Relaxed structures: Fr2CuF6

One point defect at a time was put into Fr2CuF6: F interstitial; H interstitial; O interstitial. The perfect cell has 36 atoms. Its lattice was held, and the atoms relaxed.

A neutral F interstitial in Fr2CuF6 (Fm-3m), 36-atom cell, spin-polarized, relaxed in r2SCAN:
{"group": "Pm-3m", "cell": {"a": 9.124}, "sites": [["Cu", "1a", 0, 0, 0], ["Cu", "3c", 0, 0.5, 0.5], ["F", "1b", 0.5, 0.5, 0.5], ["F", "6e", 0, 0, 0.1993], ["F", "6f", 0.1952, 0.5, 0.5], ["F", "12h", 0, 0.2983, 0.5], ["Fr", "8g", 0.2515, 0.2515, 0.2515]]}

A neutral F interstitial in Fr2CuF6 (Fm-3m), 36-atom cell, spin-polarized, relaxed in PBEsol:
{"group": "Pm-3m", "cell": {"a": 9.061}, "sites": [["Cu", "1a", 0, 0, 0], ["Cu", "3c", 0, 0.5, 0.5], ["F", "1b", 0.5, 0.5, 0.5], ["F", "6e", 0, 0, 0.2017], ["F", "6f", 0.199, 0.5, 0.5], ["F", "12h", 0, 0.2969, 0.5], ["Fr", "8g", 0.2511, 0.2511, 0.2511]]}

A neutral F interstitial in Fr2CuF6 (Fm-3m), 36-atom cell, spin-polarized, relaxed in r2SCAN+rVV10:
{"group": "Pm-3m", "cell": {"a": 8.997}, "sites": [["Cu", "1a", 0, 0, 0], ["Cu", "3c", 0, 0.5, 0.5], ["F", "1b", 0.5, 0.5, 0.5], ["F", "6e", 0, 0, 0.2019], ["F", "6f", 0.1981, 0.5, 0.5], ["F", "12h", 0, 0.2958, 0.5], ["Fr", "8g", 0.2517, 0.2517, 0.2517]]}

A neutral H interstitial in Fr2CuF6 (Fm-3m), 36-atom cell, spin-polarized, relaxed in r2SCAN:
{"group": "Pm-3m", "cell": {"a": 9.124}, "sites": [["Cu", "1a", 0, 0, 0], ["Cu", "3c", 0, 0.5, 0.5], ["F", "6e", 0, 0, 0.2009], ["F", "6f", 0.2087, 0.5, 0.5], ["F", "12h", 0, 0.3027, 0.5], ["Fr", "8g", 0.2502, 0.2502, 0.2502], ["H", "1b", 0.5, 0.5, 0.5]]}

A neutral H interstitial in Fr2CuF6 (Fm-3m), 36-atom cell, spin-polarized, relaxed in r2SCAN+rVV10 (doubtful):
{"group": "Pm-3m", "cell": {"a": 8.997}, "sites": [["Cu", "1a", 0, 0, 0], ["Cu", "3c", 0, 0.5, 0.5], ["F", "6e", 0, 0, 0.2038], ["F", "6f", 0.2172, 0.5, 0.5], ["F", "12h", 0, 0.302, 0.5], ["Fr", "8g", 0.2509, 0.2509, 0.2509], ["H", "1b", 0.5, 0.5, 0.5]]}

A neutral O interstitial in Fr2CuF6 (Fm-3m), 36-atom cell, spin-polarized, relaxed in r2SCAN:
{"group": "Pm-3m", "cell": {"a": 9.124}, "sites": [["Cu", "1a", 0, 0, 0], ["Cu", "3c", 0, 0.5, 0.5], ["F", "6e", 0, 0, 0.2009], ["F", "6f", 0.21, 0.5, 0.5], ["F", "12h", 0, 0.3021, 0.5], ["Fr", "8g", 0.2496, 0.2496, 0.2496], ["O", "1b", 0.5, 0.5, 0.5]]}

A neutral O interstitial in Fr2CuF6 (Fm-3m), 36-atom cell, spin-polarized, relaxed in PBEsol:
{"group": "Pm-3m", "cell": {"a": 9.061}, "sites": [["Cu", "1a", 0, 0, 0], ["Cu", "3c", 0, 0.5, 0.5], ["F", "6e", 0, 0, 0.2026], ["F", "6f", 0.2112, 0.5, 0.5], ["F", "12h", 0, 0.2998, 0.5], ["Fr", "8g", 0.2501, 0.2501, 0.2501], ["O", "1b", 0.5, 0.5, 0.5]]}

A neutral O interstitial in Fr2CuF6 (Fm-3m), 36-atom cell, spin-polarized, relaxed in r2SCAN+rVV10:
{"group": "Pm-3m", "cell": {"a": 8.997}, "sites": [["Cu", "1a", 0, 0, 0], ["Cu", "3c", 0, 0.5, 0.5], ["F", "6e", 0, 0, 0.2036], ["F", "6f", 0.2133, 0.5, 0.5], ["F", "12h", 0, 0.2995, 0.5], ["Fr", "8g", 0.2494, 0.2494, 0.2494], ["O", "1b", 0.5, 0.5, 0.5]]}
